Relaxed structures: Fm-3m NaBr(100) on Pm-3m Na3OCl(100)

5 cells of NaBr(100) on 4 of Na3OCl(100), with [031] along [010]; the film is strained by −4.8% and −4.8% in the plane and +1.8% along its normal. The learned potential PET-MAD placed the film on the substrate, for up to three pairs of terminations. DFT then relaxed up to 6 Å on each side of the interface, with the rest of the substrate held and the rest of the film rigid, and the same atoms of each slab alone.

The interface (35 Br, 20 Cl, 95 Na and 20 O atoms), relaxed in r2SCAN+rVV10:
170
Lattice="8.8654 0 0 0 8.8654 0 0 0 56" pbc="T T F"
Na 2.217 2.217 7.408
Na 6.649 2.217 7.408
Na 2.217 6.65 7.408
Na 6.649 6.65 7.408
Cl 4.425 0.002 7.514
Cl 8.857 0.002 7.514
Cl 4.425 4.435 7.514
Cl 8.857 4.435 7.514
Na 2.204 0.002 9.605
Na 6.637 0.002 9.605
O 2.216 2.218 9.585
Na 4.432 2.222 9.6
O 6.648 2.218 9.585
Na 8.864 2.222 9.6
Na 2.204 4.434 9.605
Na 6.637 4.434 9.605
O 2.216 6.651 9.585
Na 4.432 6.655 9.6
O 6.648 6.651 9.585
Na 8.864 6.655 9.6
Cl 4.429 0.008 11.81
Cl 8.862 0.008 11.81
Na 2.211 2.21 11.805
Na 6.644 2.21 11.805
Cl 4.429 4.44 11.81
Cl 8.862 4.44 11.81
Na 2.211 6.643 11.805
Na 6.644 6.643 11.805
Na 2.216 0 14.018
Na 6.649 0 14.018
Na 0 2.216 14.018
O 2.216 2.216 14.018
Na 4.433 2.216 14.018
O 6.649 2.216 14.018
Na 2.216 4.433 14.018
Na 6.649 4.433 14.018
Na 0 6.649 14.018
O 2.216 6.649 14.018
Na 4.433 6.649 14.018
O 6.649 6.649 14.018
Cl 0 0 16.234
Cl 4.433 0 16.234
Na 2.216 2.216 16.234
Na 6.649 2.216 16.234
Cl 0 4.433 16.234
Cl 4.433 4.433 16.234
Na 2.216 6.649 16.234
Na 6.649 6.649 16.234
Na 2.216 0 18.45
Na 6.649 0 18.45
Na 0 2.216 18.45
O 2.216 2.216 18.45
Na 4.433 2.216 18.45
O 6.649 2.216 18.45
Na 2.216 4.433 18.45
Na 6.649 4.433 18.45
Na 0 6.649 18.45
O 2.216 6.649 18.45
Na 4.433 6.649 18.45
O 6.649 6.649 18.45
Cl 0 0 20.667
Cl 4.433 0 20.667
Na 2.216 2.216 20.667
Na 6.649 2.216 20.667
Cl 0 4.433 20.667
Cl 4.433 4.433 20.667
Na 2.216 6.649 20.667
Na 6.649 6.649 20.667
Na 2.216 0 22.883
Na 6.649 0 22.883
Na 0 2.216 22.883
O 2.216 2.216 22.883
Na 4.433 2.216 22.883
O 6.649 2.216 22.883
Na 2.216 4.433 22.883
Na 6.649 4.433 22.883
Na 0 6.649 22.883
O 2.216 6.649 22.883
Na 4.433 6.649 22.883
O 6.649 6.649 22.883
Cl 8.811 0.072 25.134
Na 6.511 2.24 25.123
Na 2.132 2.414 25.106
Cl 4.487 4.417 25.07
Cl 8.733 4.391 25.085
Na 6.541 6.477 25.114
Na 2.573 6.661 25.085
Cl 4.534 8.838 25.107
Na 0.146 6.642 26.846
Na 6.763 8.784 27.092
O 2.332 6.789 27.244
Na 2.004 0.127 27.34
Na 8.732 2.217 27.285
O 2.051 2.391 27.302
O 6.469 2.099 27.423
Na 4.239 2.197 27.4
O 6.821 6.566 27.379
Na 6.609 4.345 27.475
Na 2.191 4.592 27.65
Na 4.527 6.854 27.612
Na 7.631 6.621 29.546
Br 8.863 0.316 29.698
Na 6.279 1.53 29.663
Br 5.177 7.61 30.431
Br 3.626 2.147 30.503
Na 0.931 2.899 30.487
Br 7.103 4.042 30.498
Br 1.653 5.602 30.492
Na 2.5 8.281 30.609
Na 4.386 4.87 30.843
Br 6.188 1.308 33.512
Na 3.547 2.148 33.494
Br 0.856 2.977 33.467
Na 7.067 3.954 33.49
Na 1.661 5.675 33.476
Br 7.909 6.605 33.522
Na 5.286 7.541 33.464
Br 2.575 8.356 33.504
Na 8.774 0.354 33.621
Br 4.371 4.857 33.631
Br 8.813 0.39 36.533
Na 6.153 1.277 36.533
Br 3.494 2.163 36.533
Na 0.834 3.05 36.533
Br 7.04 3.936 36.533
Na 4.38 4.823 36.533
Br 1.72 5.709 36.533
Na 7.926 6.596 36.533
Br 5.267 7.482 36.533
Na 2.607 8.369 36.533
Na 8.813 0.39 39.532
Br 6.153 1.277 39.532
Na 3.494 2.163 39.532
Br 0.834 3.05 39.532
Na 7.04 3.936 39.532
Br 4.38 4.823 39.532
Na 1.72 5.709 39.532
Br 7.926 6.596 39.532
Na 5.267 7.482 39.532
Br 2.607 8.369 39.532
Br 8.813 0.39 42.532
Na 6.153 1.277 42.532
Br 3.494 2.163 42.532
Na 0.834 3.05 42.532
Br 7.04 3.936 42.532
Na 4.38 4.823 42.532
Br 1.72 5.709 42.532
Na 7.926 6.596 42.532
Br 5.267 7.482 42.532
Na 2.607 8.369 42.532
Br 6.162 1.276 45.512
Br 0.843 3.05 45.512
Br 4.389 4.823 45.512
Br 7.935 6.596 45.512
Br 2.615 8.369 45.512
Na 8.822 0.391 45.554
Na 3.503 2.164 45.554
Na 7.049 3.937 45.554
Na 1.73 5.711 45.554
Na 5.276 7.484 45.554
Na 6.162 1.276 48.452
Na 0.843 3.049 48.452
Na 4.389 4.822 48.452
Na 7.935 6.595 48.452
Na 2.616 8.368 48.452
Br 8.821 0.388 48.621
Br 3.502 2.161 48.621
Br 7.048 3.934 48.621
Br 1.729 5.707 48.621
Br 5.275 7.48 48.621

The strained slab of Fm-3m NaBr(100) alone (35 Br and 35 Na atoms), relaxed in r2SCAN+rVV10:
70
Lattice="8.8654 0 0 0 8.8654 0 0 0 32" pbc="T T F"
Br 8.825 0.393 6.915
Br 3.507 2.165 6.914
Br 7.049 3.94 6.924
Br 1.728 5.708 6.913
Br 5.275 7.484 6.914
Na 6.166 1.281 7.092
Na 0.845 3.052 7.092
Na 4.391 4.826 7.093
Na 7.935 6.603 7.095
Na 2.618 8.371 7.089
Na 8.819 0.395 9.979
Br 6.157 1.278 10.019
Na 3.498 2.165 9.957
Br 0.839 3.053 10.017
Na 7.044 3.94 9.957
Br 4.384 4.824 10.023
Na 1.726 5.712 9.954
Br 7.93 6.599 10.02
Na 5.268 7.483 9.955
Br 2.611 8.37 10.017
Br 8.813 0.395 12.999
Na 6.153 1.281 12.999
Br 3.493 2.168 12.999
Na 0.834 3.054 12.999
Br 7.04 3.941 12.999
Na 4.38 4.827 12.999
Br 1.72 5.714 12.999
Na 7.926 6.601 12.999
Br 5.266 7.487 12.999
Na 2.607 8.374 12.999
Na 8.813 0.395 15.999
Br 6.153 1.281 15.999
Na 3.493 2.168 15.999
Br 0.834 3.054 15.999
Na 7.04 3.941 15.999
Br 4.38 4.827 15.999
Na 1.72 5.714 15.999
Br 7.926 6.601 15.999
Na 5.266 7.487 15.999
Br 2.607 8.374 15.999
Br 8.813 0.395 18.998
Na 6.153 1.281 18.998
Br 3.493 2.168 18.998
Na 0.834 3.054 18.998
Br 7.04 3.941 18.998
Na 4.38 4.827 18.998
Br 1.72 5.714 18.998
Na 7.926 6.601 18.998
Br 5.266 7.487 18.998
Na 2.607 8.374 18.998
Na 8.822 0.396 22.021
Br 6.162 1.281 21.978
Na 3.503 2.169 22.021
Br 0.842 3.054 21.978
Na 7.049 3.942 22.021
Br 4.388 4.827 21.978
Na 1.73 5.715 22.021
Br 7.935 6.6 21.978
Na 5.276 7.488 22.021
Br 2.615 8.373 21.978
Na 6.162 1.28 24.918
Na 0.842 3.053 24.918
Na 4.389 4.826 24.918
Na 7.935 6.599 24.918
Na 2.615 8.372 24.918
Br 8.821 0.392 25.087
Br 3.502 2.165 25.087
Br 7.048 3.938 25.087
Br 1.729 5.712 25.087
Br 5.275 7.485 25.087

The interface (35 Br, 20 Cl, 95 Na and 20 O atoms), relaxed in r2SCAN+rVV10:
170
Lattice="8.8654 0 0 0 8.8654 0 0 0 56" pbc="T T F"
Na 2.219 0 7.361
Na 6.651 0 7.361
Na 0.001 2.216 7.363
O 2.213 2.216 7.399
Na 4.433 2.216 7.363
O 6.645 2.216 7.399
Na 2.219 4.433 7.361
Na 6.651 4.433 7.361
Na 0.001 6.649 7.363
O 2.213 6.649 7.399
Na 4.433 6.649 7.363
O 6.645 6.649 7.399
Cl 4.425 0.006 9.562
Cl 8.858 0.006 9.562
Na 2.211 2.211 9.611
Na 6.644 2.211 9.611
Cl 4.425 4.439 9.562
Cl 8.858 4.439 9.562
Na 2.211 6.644 9.611
Na 6.644 6.644 9.611
Na 2.216 0 11.83
Na 6.649 0 11.83
Na 0 2.216 11.83
O 2.216 2.216 11.83
Na 4.433 2.216 11.83
O 6.649 2.216 11.83
Na 2.216 4.433 11.83
Na 6.649 4.433 11.83
Na 0 6.649 11.83
O 2.216 6.649 11.83
Na 4.433 6.649 11.83
O 6.649 6.649 11.83
Cl 0 0 14.046
Cl 4.433 0 14.046
Na 2.216 2.216 14.046
Na 6.649 2.216 14.046
Cl 0 4.433 14.046
Cl 4.433 4.433 14.046
Na 2.216 6.649 14.046
Na 6.649 6.649 14.046
Na 2.216 0 16.262
Na 6.649 0 16.262
Na 0 2.216 16.262
O 2.216 2.216 16.262
Na 4.433 2.216 16.262
O 6.649 2.216 16.262
Na 2.216 4.433 16.262
Na 6.649 4.433 16.262
Na 0 6.649 16.262
O 2.216 6.649 16.262
Na 4.433 6.649 16.262
O 6.649 6.649 16.262
Cl 0 0 18.479
Cl 4.433 0 18.479
Na 2.216 2.216 18.479
Na 6.649 2.216 18.479
Cl 0 4.433 18.479
Cl 4.433 4.433 18.479
Na 2.216 6.649 18.479
Na 6.649 6.649 18.479
Na 2.216 0 20.695
Na 6.649 0 20.695
Na 0 2.216 20.695
O 2.216 2.216 20.695
Na 4.433 2.216 20.695
O 6.649 2.216 20.695
Na 2.216 4.433 20.695
Na 6.649 4.433 20.695
Na 0 6.649 20.695
O 2.216 6.649 20.695
Na 4.433 6.649 20.695
O 6.649 6.649 20.695
Cl 4.438 0.001 22.895
Cl 8.859 0.001 22.907
Na 6.609 2.217 22.92
Na 2.212 2.256 22.917
Cl 4.437 4.432 22.896
Cl 8.858 4.43 22.897
Na 6.648 6.591 22.918
Na 2.274 6.651 22.915
Na 2.271 0.032 25.071
O 2.178 2.237 25.147
Na 8.832 2.229 25.074
Na 0.038 6.628 25.052
O 2.244 6.686 25.141
Na 6.603 8.825 25.054
O 6.627 2.173 25.156
Na 4.399 2.251 25.175
Na 6.645 4.394 25.193
Na 2.229 4.465 25.172
Na 4.47 6.611 25.19
O 6.69 6.621 25.15
Cl 4.441 4.435 27.131
Cl 4.403 0.009 27.184
Cl 0.053 4.463 27.187
Na 1.999 2.325 27.348
Na 6.896 6.536 27.348
Na 2.305 6.847 27.344
Cl 8.846 8.848 27.34
Na 6.517 1.952 27.352
Na 8.827 8.794 30.072
Br 6.21 0.877 30.421
Br 0.91 2.544 30.405
Br 7.863 6.178 30.413
Br 2.576 7.832 30.399
Na 1.683 5.19 30.634
Na 3.557 1.646 30.657
Na 7.088 3.527 30.683
Br 4.384 4.348 30.738
Na 5.219 7.05 30.659
Na 6.197 0.823 33.516
Na 0.862 2.549 33.514
Na 7.919 6.163 33.517
Na 2.583 7.88 33.518
Br 8.824 8.788 33.486
Br 3.519 1.661 33.583
Br 7.078 3.484 33.592
Na 4.386 4.352 33.608
Br 1.698 5.224 33.574
Br 5.259 7.041 33.583
Br 6.164 0.807 36.566
Na 3.504 1.693 36.566
Br 0.845 2.58 36.566
Na 7.051 3.466 36.566
Br 4.391 4.353 36.566
Na 1.731 5.239 36.566
Br 7.937 6.126 36.566
Na 5.277 7.012 36.566
Br 2.618 7.899 36.566
Na 8.824 8.786 36.566
Na 6.164 0.807 39.565
Br 3.504 1.693 39.565
Na 0.845 2.58 39.565
Br 7.051 3.466 39.565
Na 4.391 4.353 39.565
Br 1.731 5.239 39.565
Na 7.937 6.126 39.565
Br 5.277 7.012 39.565
Na 2.618 7.899 39.565
Br 8.824 8.786 39.565
Br 6.164 0.807 42.565
Na 3.504 1.693 42.565
Br 0.845 2.58 42.565
Na 7.051 3.466 42.565
Br 4.391 4.353 42.565
Na 1.731 5.239 42.565
Br 7.937 6.126 42.565
Na 5.277 7.012 42.565
Br 2.618 7.899 42.565
Na 8.824 8.786 42.565
Br 3.513 1.693 45.545
Br 7.059 3.466 45.545
Br 1.74 5.239 45.545
Br 5.286 7.012 45.545
Br 8.832 8.785 45.545
Na 6.173 0.808 45.587
Na 0.854 2.581 45.587
Na 4.4 4.354 45.587
Na 7.947 6.127 45.587
Na 2.627 7.9 45.587
Na 3.513 1.692 48.485
Na 7.059 3.465 48.485
Na 1.74 5.238 48.485
Na 5.286 7.011 48.485
Na 8.832 8.784 48.485
Br 6.172 0.804 48.654
Br 0.853 2.577 48.654
Br 4.399 4.35 48.654
Br 7.946 6.123 48.654
Br 2.626 7.896 48.654
